Relaxed structures from a DFT study of interstitial O near the interface of amorphous Al2O3 on amorphous InGaZn4O7

They can include metastable forms and reference structures, such as a clean host or a free molecule. Learned potentials proposed many of the starting structures, and made any amorphous part.

A periodic cell (Al52Ga11In11O156Zn44), relaxed in r2SCAN:
274
Lattice="11 0 0 0 11 0 0 0 25.5228" pbc="T T T"
O 2.168 0.326 0.023
Zn 3.424 4.4 0.002
Al 3.604 1.382 0.064
O 8.565 7.76 0.143
Zn 0.57 1.361 0.236
Al 10.64 4.577 0.374
Zn 2.234 7.009 0.427
Zn 10.516 7.895 0.415
Zn 5.051 8.668 0.357
Ga 6.592 0.471 0.484
In 7.476 5.848 0.534
O 6.992 9.704 0.574
O 6.263 4.027 0.765
O 3.178 8.859 0.787
O 5.936 7.233 1.347
O 3.025 5.593 1.424
Zn 8.616 2.094 1.578
O 3.973 1.906 1.718
O 10.483 1.478 1.878
O 0.919 7.583 2.107
In 7.747 8.359 2.107
O 6.781 1.173 2.151
O 10.879 4.456 2.154
Zn 4.537 6.428 2.395
O 8.403 6.363 2.43
In 5.789 3.05 2.621
Zn 1.391 5.654 2.59
O 7.903 3.448 2.693
Zn 2.458 8.899 2.661
Zn 10.774 10.815 2.822
O 9.572 9.264 2.977
Ga 3.077 0.957 3.066
O 1.718 10.651 3.087
Zn 0.336 2.76 3.203
O 4.907 4.846 3.445
Zn 10.663 7.729 3.62
O 3.843 7.845 3.63
In 8.972 4.813 3.726
O 7.002 9.405 3.71
Zn 6.353 0.325 3.804
O 2.177 2.429 3.823
O 4.42 10.914 3.78
O 1.98 5.473 4.463
Zn 5.258 8.889 4.521
O 5.269 2.427 4.625
Ga 8.706 9.959 4.63
O 10.316 0.127 4.805
O 10.296 3.362 4.803
In 3.414 3.838 4.782
Zn 5.756 5.784 4.928
O 1.019 8.4 4.917
O 9.99 6.335 4.958
Zn 2.673 7.275 5.109
O 7.674 0.376 5.318
Zn 1.112 10.373 5.258
O 7.6 5.062 5.404
Zn 4.431 0.687 5.643
O 6.38 7.417 5.662
In 0.416 4.864 5.777
Zn 9.489 1.603 5.874
O 8.987 8.636 5.877
Ga 8.159 6.88 5.991
O 2.569 0.352 6.151
O 4.671 4.696 6.183
O 5.033 9.813 6.226
In 6.475 3.282 6.254
O 1.909 3.626 6.676
In 10.832 8.022 6.674
O 3.339 7.734 6.851
Zn 6.685 10.789 6.918
Zn 1.573 1.69 7.009
O 8.24 2.454 7.113
O 5.532 1.454 7.168
Zn 5.431 8.196 7.317
Zn 3.005 9.669 7.31
O 0.62 6.21 7.433
O 0.896 9.608 7.411
O 10.765 1.526 7.576
O 8.793 6.894 7.79
Zn 4.723 5.122 8.06
Zn 2.423 6.824 8.24
O 6.284 4.024 8.288
O 6.781 9.565 8.411
Zn 9.711 2.884 8.508
Ga 2.022 3.857 8.543
Zn 4.262 1.189 8.603
O 5.629 6.762 8.588
Zn 0.118 10.89 8.623
Zn 6.99 2.276 8.769
O 2.608 2.143 8.915
Zn 7.328 5.627 8.898
Zn 10.268 5.743 8.945
O 3.903 10.303 8.938
O 3.14 5.15 9.176
In 8.383 8.513 9.225
O 8.831 4.471 9.338
O 0.428 4.041 9.401
O 9.578 10.162 9.651
O 2.356 7.755 9.859
O 5.707 1.368 9.987
O 8.569 2.039 10.043
Zn 5.71 10.224 10.069
O 10.431 7.175 10.25
O 1.195 -0.001 10.258
Zn 5.544 7.291 10.435
O 7.544 7.064 10.462
In 2.862 9.627 10.681
Ga 8.594 0.371 10.786
In 2.165 1.722 10.997
Ga 8.433 3.679 11.083
Ga 1.075 7.288 11.055
Zn 3.465 5.13 11.244
O 6.616 3.924 11.339
O 4.775 8.856 11.266
O 7.258 10.264 11.264
Ga 5.43 2.492 11.395
Zn 0.413 4.416 11.359
Zn 10.819 10.022 11.401
O 3.729 3.209 11.565
O 3.485 0.325 11.823
O 9.61 4.941 11.832
Zn 8.997 6.948 11.762
O 1.692 5.792 12.041
O 4.937 6.149 11.966
O 1.2 8.835 12.043
O 9.779 0.437 12.174
O 0.725 2.683 12.155
O 9.406 8.658 12.647
Zn 6.481 5.317 12.759
O 8.444 2.643 12.857
Zn 4.724 7.852 12.992
Zn 7.746 9.584 13.005
O 5.644 1.621 13.122
Ga 10.177 2.002 13.121
Al 4.123 0.546 13.419
O 8.003 6.237 13.606
Zn 0.014 8.604 13.681
Zn 9.66 5.278 13.783
O 2.99 7.545 13.863
Zn 4.289 3.293 14.001
Al 1.978 6.089 14.004
Ga 7.104 2.438 14.095
Zn 1.565 2.688 14.139
O 6.34 8.327 14.093
O 2.697 4.444 14.204
O 0.191 6.679 14.202
O 3.196 1.679 14.292
O 6.168 4.083 14.311
O 4.221 9.988 14.321
O 0.203 1.242 14.392
O 10.496 3.715 14.38
O 7.204 10.643 14.577
O 1.23 9.633 14.836
Al 2.849 8.93 14.927
Al 7.568 7.318 14.96
Al 5.784 9.765 15.23
Al 0.347 0.004 15.544
O 7.78 1.899 15.743
O 9.043 7.819 15.834
O 9.692 10.423 15.937
Al 8.112 0.193 15.954
Al 5.867 4.785 16.031
O 4.327 5.719 15.97
O 1.791 6.032 15.958
Al 0.145 6.727 16.03
O 4.564 3.271 16.127
Al 10.727 3.777 16.098
Al 2.941 4.455 16.106
O 1.466 3.268 16.232
O 6.816 6.377 16.223
O 5.311 0.173 16.522
O 10.073 5.421 16.566
O 3.175 8.425 16.575
O 6.36 8.912 16.681
O 7.361 4.157 16.964
Al 9.709 8.974 16.96
O 0.861 0.545 17.057
Al 4.803 1.797 17.062
O 0.309 8.203 17.054
O 9.819 2.861 17.227
Al 3.482 6.518 17.368
Al 1.583 2.01 17.503
Al 7.923 2.534 17.508
Al 8.5 5.389 17.508
O 7.711 0.036 17.703
Al 6.397 7.473 17.78
Al 1.899 8.665 17.805
O 3.251 1.534 17.892
O 3.031 4.756 17.884
Al 6.053 10.261 17.95
O 6.126 2.338 18.177
O 4.997 6.567 18.402
O 7.752 6.615 18.561
O 2.395 7.213 18.604
O 9.437 9.436 18.657
O 2.184 10.046 18.819
O 1.058 2.959 18.895
O 8.741 1.915 19.087
Al 10.156 3.083 19.077
O 9.138 4.589 19.067
O 5.949 8.837 19.055
Al 8.904 0.152 19.225
Al 3.29 0.358 19.218
O 5.048 0.136 19.295
Al 2.462 4.21 19.426
Al 5.691 3.112 19.685
O 3.882 3.122 20.017
O 6.416 4.703 20.044
O 1.095 5.308 20.044
Al 5.156 5.951 20.05
Al 8.16 5.628 20.136
O 0.691 8.417 20.127
Al 9.964 8.511 20.054
O 10.638 0.256 20.241
Al 1.99 6.979 20.309
Al 1.151 10.149 20.4
O 9.303 7 20.464
Al 4.999 8.671 20.545
O 7.718 10.821 20.547
O 3.521 5.613 20.587
O 2.411 0.444 20.765
Al 6.062 0.365 20.825
O 10.492 3.032 20.918
O 3.269 8.368 20.962
O 5.82 2.077 21.111
O 5.819 7.182 21.16
Al 0.551 4.35 21.385
Al 10.701 1.43 21.647
O 9.488 9.192 21.64
O 5.268 10.011 21.644
Al 4.12 2.636 21.762
O 2.172 3.73 21.995
O 8.369 5.535 22.025
O 1.796 6.659 22.12
Al 9.002 7.294 22.191
Al 8.366 10.49 22.219
O 0.924 10.065 22.338
O 9.213 1.118 22.525
Al 3.246 5.36 22.451
Al 2.31 0.325 22.565
O 4.666 4.116 22.632
O 3.908 1.17 22.748
Al 2.93 8.09 22.738
O 1.019 1.617 22.911
O 6.813 0.336 23.015
O 10.804 4.78 22.951
Al 5.925 7.264 23.047
O 7.604 7.946 22.998
O 4.17 6.846 23.121
O 7.594 3.355 23.317
Al 8.995 4.557 23.324
O 10.416 7.486 23.274
Al 10.588 9.313 23.362
Al 5.033 10.593 23.37
O 3.215 9.863 23.481
Al 7.906 1.639 23.596
Al 1.568 3.261 23.74
Al 6.069 4.242 23.663
Al 0.816 6.36 23.666
O 8.941 9.956 23.888
O 2.242 5.081 24.03
O 6.474 5.87 24.098
O 5.717 8.89 24.067
O 1.928 7.856 24.24
Al 7.679 8.902 24.549
O 2.93 2.724 24.748
Al 2.1 9.585 25.019
O 4.998 0.408 25.071
O 0.337 3.162 25.101
O 9.051 4.741 25.109
O 0.279 9.536 25.075
O 5.309 3.697 25.221
O 7.99 1.478 25.329
O 0.338 6.134 25.438

A periodic cell (Al52Ga11In11O156Zn44), relaxed in HSE06:
274
Lattice="11 0 0 0 11 0 0 0 25.5228" pbc="T T T"
Al 3.655 1.377 0.012
Zn 3.409 4.462 0.082
Zn 0.568 1.361 0.219
O 8.511 7.71 0.17
Al 10.675 4.595 0.327
Zn 2.177 7.072 0.436
Zn 10.475 7.901 0.39
Zn 5.085 8.676 0.384
Ga 6.659 0.537 0.474
O 5.356 4.28 0.604
In 7.483 5.773 0.6
O 7.004 9.747 0.568
O 3.193 8.891 0.778
Zn 8.6 2.34 1.397
O 5.998 7.198 1.427
O 2.93 5.684 1.477
O 3.969 1.868 1.686
O 10.429 1.592 1.834
O 6.875 1.39 2.093
O 7.753 4.031 2.065
O 10.842 4.502 2.111
O 0.839 7.649 2.072
In 7.724 8.45 2.107
In 5.704 3.191 2.446
Zn 4.452 6.517 2.41
Zn 1.3 5.745 2.602
O 8.737 6.67 2.635
Zn 2.344 8.946 2.626
Zn 10.71 10.935 2.821
O 9.497 9.42 2.941
Ga 3.049 0.991 3.041
O 1.67 10.731 3.016
Zn 0.321 2.826 3.163
O 4.792 4.895 3.427
Zn 10.421 7.715 3.505
In 8.915 4.86 3.65
O 3.766 7.937 3.624
O 6.925 9.568 3.647
O 4.398 0.04 3.836
Zn 6.333 0.602 3.832
O 2.176 2.488 3.792
O 5.612 2.49 4.429
O 1.876 5.509 4.482
Zn 5.244 8.963 4.46
Ga 8.63 10.004 4.598
O 10.187 3.428 4.685
In 3.319 3.926 4.735
O 10.266 0.173 4.805
O 0.877 8.396 4.829
Zn 5.7 5.739 4.924
O 9.919 6.316 5.102
Zn 2.566 7.352 5.077
O 7.542 5.027 5.29
Zn 0.982 10.331 5.272
O 7.663 0.403 5.376
O 6.33 7.388 5.606
Zn 4.283 0.547 5.707
In 0.321 4.846 5.783
O 8.905 8.642 5.803
Ga 8.108 6.872 5.931
Zn 9.402 1.524 5.962
O 2.428 0.27 6.191
In 6.459 3.236 6.217
O 4.613 4.607 6.151
O 5.02 9.764 6.22
In 10.732 7.944 6.585
O 1.792 3.609 6.673
O 3.235 7.731 6.843
Zn 6.606 10.797 6.917
Zn 1.517 1.672 7.049
O 5.388 1.466 7.057
O 8.198 2.465 7.165
Zn 5.337 8.152 7.264
O 0.756 9.508 7.418
Zn 2.837 9.619 7.402
O 0.549 6.184 7.451
O 10.705 1.478 7.612
O 8.71 6.915 7.757
Zn 4.684 5.111 8.028
O 6.264 4.05 8.224
Zn 2.326 6.809 8.244
O 6.735 9.623 8.444
Ga 1.966 3.85 8.537
Zn 4.235 1.193 8.594
Zn 9.707 2.867 8.566
O 5.586 6.761 8.564
Zn 0.051 10.822 8.639
Zn 6.993 2.362 8.818
O 2.557 2.136 8.897
Zn 7.31 5.643 8.859
O 3.836 10.312 8.937
Zn 10.237 5.739 8.976
O 3.1 5.135 9.14
In 8.314 8.523 9.156
O 0.39 4.014 9.426
O 8.79 4.476 9.363
O 9.509 10.129 9.687
O 2.352 7.749 9.867
O 5.685 1.403 9.951
O 8.56 2.046 10.087
Zn 5.693 10.245 10.098
O 10.452 7.134 10.294
O 1.171 10.967 10.254
O 7.534 7.1 10.436
Zn 5.526 7.283 10.421
In 2.846 9.617 10.695
Ga 8.573 0.373 10.822
In 2.141 1.692 10.98
Ga 8.421 3.681 11.119
Ga 1.093 7.268 11.08
Zn 3.468 5.103 11.251
O 4.758 8.851 11.256
Ga 5.403 2.473 11.406
O 6.604 3.892 11.372
Zn 0.403 4.403 11.392
Zn 10.785 9.972 11.402
O 7.191 10.368 11.353
O 3.701 3.178 11.502
Zn 8.984 6.96 11.746
O 3.47 0.318 11.831
O 9.599 4.932 11.857
O 4.942 6.142 11.96
O 1.705 5.771 12.059
O 1.2 8.82 12.054
O 9.796 0.43 12.17
O 0.73 2.659 12.159
O 9.409 8.66 12.66
Zn 6.469 5.3 12.79
O 8.461 2.631 12.896
Zn 4.731 7.853 12.991
Zn 7.746 9.586 13.027
O 5.627 1.628 13.141
Ga 10.19 1.976 13.128
Al 4.112 0.534 13.427
O 8 6.239 13.618
Zn 0.024 8.587 13.701
Zn 9.666 5.282 13.806
O 3.004 7.538 13.882
Al 2.004 6.074 14.029
Ga 7.116 2.416 14.12
Zn 1.569 2.691 14.148
Zn 4.313 3.252 14.09
O 6.344 8.329 14.108
O 2.731 4.432 14.225
O 0.219 6.673 14.229
O 3.189 1.662 14.302
O 6.189 4.063 14.344
O 4.228 9.987 14.345
O 0.197 1.245 14.422
O 10.54 3.732 14.397
O 7.215 10.639 14.611
Al 2.857 8.921 14.948
O 1.243 9.631 14.852
Al 7.57 7.316 14.977
Al 5.794 9.762 15.256
Al 0.368 0.003 15.564
O 7.798 1.883 15.772
O 9.045 7.822 15.846
Al 8.127 0.176 15.985
O 4.348 5.694 15.994
O 1.818 6.01 15.974
O 9.715 10.419 15.961
Al 10.765 3.775 16.112
Al 2.96 4.447 16.131
Al 5.895 4.774 16.058
Al 0.185 6.711 16.051
O 4.596 3.247 16.166
O 6.817 6.371 16.231
O 1.498 3.258 16.255
O 5.338 0.158 16.556
O 10.106 5.418 16.588
O 3.186 8.406 16.59
O 6.368 8.895 16.698
O 7.396 4.152 16.981
Al 9.733 8.961 16.967
O 0.901 0.543 17.067
Al 4.845 1.778 17.108
O 0.332 8.186 17.067
O 9.849 2.876 17.243
Al 3.515 6.5 17.39
Al 1.624 1.999 17.522
Al 7.963 2.532 17.525
Al 8.552 5.357 17.541
O 7.74 0.001 17.728
Al 6.428 7.45 17.79
Al 1.922 8.645 17.828
O 3.288 1.519 17.926
O 3.064 4.743 17.905
Al 6.086 10.236 17.976
O 6.171 2.329 18.206
O 5.028 6.552 18.42
O 7.785 6.588 18.565
O 2.423 7.192 18.617
O 9.482 9.419 18.665
O 2.22 10.029 18.832
O 1.097 2.946 18.91
O 8.793 1.889 19.083
Al 10.199 3.063 19.095
O 9.174 4.566 19.096
O 5.993 8.81 19.075
Al 8.944 0.128 19.233
Al 3.332 0.332 19.238
O 5.088 0.113 19.319
Al 2.509 4.192 19.446
Al 5.73 3.097 19.712
O 3.927 3.113 20.044
O 6.454 4.686 20.055
O 1.15 5.282 20.069
Al 8.193 5.621 20.146
Al 5.197 5.932 20.063
O 0.74 8.404 20.142
Al 10.015 8.496 20.055
O 10.688 0.232 20.235
Al 2.047 6.955 20.326
Al 1.193 10.136 20.411
O 9.339 6.992 20.458
O 3.57 5.595 20.607
Al 5.055 8.643 20.567
O 7.757 10.8 20.55
O 2.454 0.422 20.782
Al 6.106 0.346 20.852
O 10.549 2.999 20.934
O 3.326 8.342 20.969
O 5.855 2.058 21.13
O 5.864 7.151 21.179
Al 0.61 4.316 21.401
Al 10.775 1.39 21.65
O 9.523 9.167 21.638
O 5.314 9.985 21.662
Al 4.167 2.633 21.793
O 2.241 3.722 22.02
O 8.402 5.544 22.02
O 1.853 6.647 22.126
Al 9.037 7.291 22.185
Al 8.405 10.452 22.215
O 0.944 10.088 22.349
O 9.292 1.045 22.514
Al 3.305 5.343 22.474
Al 2.353 0.319 22.581
O 4.736 4.099 22.674
Al 2.991 8.068 22.741
O 3.946 1.163 22.774
O 1.082 1.628 22.92
O 10.845 4.787 22.938
O 6.861 0.32 22.99
O 7.634 7.899 23.013
O 4.219 6.823 23.141
Al 5.975 7.197 23.072
O 7.716 3.316 23.203
Al 9.049 4.555 23.292
O 10.453 7.483 23.262
Al 10.619 9.304 23.359
Al 5.077 10.565 23.381
Al 7.984 1.612 23.539
O 3.264 9.844 23.465
Al 0.855 6.362 23.647
Al 6.179 4.145 23.67
Al 1.661 3.264 23.76
O 8.956 9.905 23.887
O 2.279 5.091 24.044
O 6.51 5.787 24.145
O 5.759 8.844 24.089
O 1.959 7.868 24.218
Al 7.679 8.872 24.552
O 3.054 2.79 24.762
Al 2.124 9.596 24.985
O 5.05 0.374 25.077
O 0.419 3.183 25.1
O 9.068 4.724 25.086
O 0.302 9.532 25.064
O 5.917 3.279 25.226
O 8.098 1.437 25.258
O 2.186 0.361 25.438
O 0.34 6.155 25.403

A periodic cell (Al52Ga11In11O156Zn44), relaxed in HSE06:
274
Lattice="11 0 0 0 11 0 0 0 25.5228" pbc="T T T"
Al 3.601 1.373 0.045
O 8.558 7.766 0.136
Zn 0.568 1.367 0.214
Zn 5.054 8.671 0.341
Al 10.652 4.583 0.351
Zn 2.223 7.022 0.419
Zn 10.511 7.895 0.372
Ga 6.592 0.474 0.468
In 7.48 5.86 0.515
O 6.995 9.71 0.561
O 6.234 4.071 0.765
O 3.176 8.866 0.765
O 5.941 7.242 1.333
O 3.034 5.603 1.4
Zn 8.622 2.088 1.568
O 3.974 1.891 1.697
O 10.494 1.475 1.866
O 6.777 1.181 2.132
O 10.9 4.458 2.124
O 0.93 7.577 2.1
In 7.743 8.357 2.092
Zn 4.54 6.432 2.381
O 8.381 6.356 2.415
In 5.816 3.061 2.614
Zn 1.409 5.65 2.575
Zn 2.461 8.903 2.641
O 7.92 3.436 2.701
Zn 10.777 10.816 2.82
O 9.565 9.262 2.965
Ga 3.084 0.966 3.053
O 1.727 10.659 3.076
Zn 0.34 2.773 3.19
O 4.918 4.849 3.432
Zn 10.667 7.736 3.606
O 3.848 7.851 3.623
In 8.966 4.819 3.72
O 7.004 9.406 3.688
Zn 6.356 0.336 3.794
O 2.197 2.444 3.809
O 4.422 10.941 3.792
O 1.995 5.467 4.456
Zn 5.271 8.888 4.518
O 5.3 2.444 4.606
Ga 8.701 9.946 4.618
O 10.305 0.116 4.796
O 10.304 3.378 4.789
In 3.434 3.845 4.751
Zn 5.768 5.765 4.932
O 10.005 6.32 4.931
O 1.018 8.402 4.911
Zn 2.676 7.284 5.1
O 7.674 0.353 5.317
Zn 1.1 10.373 5.256
O 7.61 5.066 5.403
Zn 4.399 0.667 5.651
O 6.377 7.41 5.659
In 0.43 4.866 5.755
O 8.996 8.61 5.848
Zn 9.475 1.589 5.88
Ga 8.151 6.876 5.988
O 2.539 0.347 6.169
O 4.667 4.68 6.171
O 5.027 9.804 6.222
In 6.462 3.267 6.258
In 10.831 8.008 6.646
O 1.889 3.633 6.689
O 3.318 7.731 6.858
Zn 6.657 10.796 6.913
Zn 1.559 1.705 7.022
O 8.214 2.44 7.112
O 5.497 1.457 7.157
Zn 5.413 8.189 7.312
Zn 2.973 9.663 7.328
O 0.595 6.209 7.415
O 0.864 9.583 7.414
O 10.747 1.512 7.582
O 8.775 6.905 7.787
Zn 4.72 5.131 8.048
Zn 2.393 6.826 8.249
O 6.281 4.033 8.271
O 6.77 9.582 8.42
Zn 9.691 2.868 8.516
Zn 4.247 1.189 8.614
Ga 2.008 3.86 8.553
O 5.63 6.764 8.592
Zn 0.102 10.869 8.629
Zn 6.975 2.3 8.789
O 2.588 2.147 8.928
Zn 7.331 5.63 8.889
O 3.884 10.304 8.945
Zn 10.264 5.742 8.959
O 3.135 5.15 9.164
In 8.355 8.517 9.198
O 8.822 4.465 9.349
O 0.423 4.051 9.415
O 9.555 10.142 9.657
O 2.352 7.759 9.87
O 5.691 1.381 9.991
O 8.556 2.036 10.056
Zn 5.705 10.235 10.088
O 10.455 7.146 10.28
O 1.193 10.988 10.259
Zn 5.549 7.288 10.443
O 7.554 7.086 10.454
In 2.858 9.625 10.685
Ga 8.593 0.367 10.792
In 2.156 1.707 11.002
Ga 8.428 3.674 11.096
Ga 1.093 7.28 11.078
Zn 3.471 5.119 11.256
O 4.765 8.855 11.263
O 7.242 10.302 11.294
Ga 5.417 2.483 11.413
O 6.615 3.903 11.366
Zn 0.406 4.412 11.379
Zn 10.81 9.996 11.395
O 3.718 3.196 11.55
O 3.472 0.32 11.835
O 9.598 4.929 11.85
Zn 9.001 6.955 11.758
O 4.944 6.149 11.973
O 1.701 5.784 12.059
O 1.204 8.831 12.053
O 9.795 0.437 12.157
O 0.726 2.671 12.158
O 9.414 8.662 12.658
Zn 6.478 5.305 12.782
O 8.451 2.629 12.881
Zn 4.719 7.857 12.994
Zn 7.751 9.587 13.015
O 5.631 1.624 13.141
Ga 10.182 1.984 13.12
Al 4.11 0.545 13.429
O 7.999 6.242 13.62
Zn 0.025 8.598 13.694
Zn 9.66 5.282 13.798
O 2.991 7.548 13.883
Al 1.989 6.087 14.028
Ga 7.107 2.428 14.111
Zn 4.29 3.276 14.051
O 6.34 8.335 14.099
Zn 1.555 2.694 14.154
O 2.704 4.444 14.226
O 0.204 6.68 14.225
O 3.183 1.675 14.296
O 6.171 4.07 14.333
O 4.218 9.992 14.339
O 0.189 1.244 14.41
O 10.516 3.727 14.394
O 7.208 10.645 14.594
Al 2.846 8.933 14.945
O 1.231 9.642 14.856
Al 7.559 7.322 14.971
Al 5.787 9.769 15.237
Al 0.347 0.011 15.563
O 7.78 1.894 15.763
O 9.026 7.828 15.848
Al 8.108 0.188 15.976
Al 5.869 4.783 16.045
O 4.327 5.708 15.985
O 1.802 6.031 15.977
Al 0.161 6.723 16.047
O 9.693 10.427 15.956
Al 10.739 3.787 16.108
Al 2.945 4.453 16.125
O 1.472 3.272 16.249
O 4.569 3.263 16.151
O 6.8 6.379 16.225
O 5.319 0.175 16.535
O 10.079 5.429 16.579
O 3.167 8.42 16.588
O 6.349 8.909 16.685
O 7.367 4.163 16.97
Al 9.707 8.973 16.966
O 0.861 0.562 17.068
Al 4.814 1.792 17.088
O 0.306 8.2 17.061
O 9.821 2.887 17.237
Al 3.478 6.514 17.374
Al 1.591 2.017 17.518
Al 7.932 2.545 17.514
Al 8.514 5.381 17.523
O 7.711 0.018 17.718
Al 6.395 7.467 17.779
Al 1.894 8.658 17.815
O 3.255 1.53 17.905
O 3.036 4.755 17.898
Al 6.055 10.253 17.954
O 6.138 2.344 18.192
O 4.993 6.573 18.408
O 7.75 6.606 18.559
O 2.389 7.206 18.607
O 9.448 9.437 18.662
O 2.181 10.042 18.819
O 1.062 2.965 18.905
O 8.756 1.907 19.075
Al 10.162 3.083 19.081
O 9.138 4.588 19.082
O 5.955 8.832 19.056
Al 8.908 0.147 19.225
Al 3.292 0.345 19.218
O 5.05 0.131 19.295
Al 2.47 4.213 19.438
Al 5.695 3.117 19.694
O 3.891 3.127 20.022
O 6.415 4.708 20.049
Al 5.157 5.955 20.049
O 1.102 5.307 20.051
Al 8.157 5.636 20.137
O 0.696 8.418 20.128
Al 9.971 8.518 20.058
O 10.639 0.253 20.242
Al 1.998 6.975 20.311
Al 1.151 10.151 20.4
O 9.289 7.015 20.46
Al 5.007 8.671 20.542
O 7.724 10.825 20.549
O 3.526 5.611 20.588
O 2.412 0.438 20.76
Al 6.067 0.365 20.822
O 10.496 3.026 20.919
O 3.28 8.362 20.956
O 5.822 2.075 21.111
O 5.823 7.183 21.157
Al 0.557 4.342 21.382
Al 10.708 1.424 21.644
O 9.496 9.197 21.642
O 5.274 10.011 21.637
Al 4.125 2.636 21.762
O 2.18 3.728 21.988
O 8.378 5.542 22.02
O 1.806 6.658 22.113
Al 9.003 7.299 22.187
Al 8.372 10.495 22.217
O 0.923 10.076 22.332
Al 3.251 5.358 22.445
O 9.22 1.118 22.525
Al 2.313 0.325 22.557
O 4.672 4.112 22.634
O 3.909 1.168 22.739
Al 2.943 8.084 22.728
O 1.027 1.621 22.899
O 10.808 4.785 22.939
O 6.819 0.339 23.005
Al 5.931 7.268 23.037
O 7.607 7.952 22.992
O 4.179 6.841 23.115
O 7.605 3.361 23.309
Al 9.003 4.565 23.317
O 10.421 7.487 23.263
Al 10.59 9.314 23.345
Al 5.034 10.592 23.358
O 3.22 9.859 23.462
Al 7.909 1.643 23.584
Al 0.824 6.36 23.649
Al 1.579 3.263 23.729
Al 6.081 4.249 23.652
O 8.944 9.957 23.882
O 2.246 5.079 24.016
O 6.488 5.875 24.084
O 5.722 8.892 24.053
O 1.934 7.856 24.22
Al 7.677 8.908 24.539
O 2.933 2.724 24.743
Al 2.1 9.585 24.992
O 5 0.408 25.055
O 0.341 3.168 25.078
O 9.057 4.75 25.099
O 0.283 9.53 25.052
O 5.338 3.726 25.223
O 7.982 1.485 25.315
O 0.343 6.139 25.417
O 2.163 0.325 25.511
Zn 3.435 4.402 25.505
